Relaxed crystal structures

MgBC (P-6m2), no spin, relaxed in r2SCAN:
{"group": "P-6m2", "cell": {"a": 2.852, "c": 3.689}, "sites": [["Mg", "1a", 0, 0, 0], ["B", "1d", "1/3", "2/3", 0.5], ["C", "1f", "2/3", "1/3", 0.5]]}

LiBC (P-6m2), no spin, relaxed in r2SCAN:
{"group": "P-6m2", "cell": {"a": 2.738, "c": 3.54}, "sites": [["Li", "1a", 0, 0, 0], ["B", "1d", "1/3", "2/3", 0.5], ["C", "1f", "2/3", "1/3", 0.5]]}
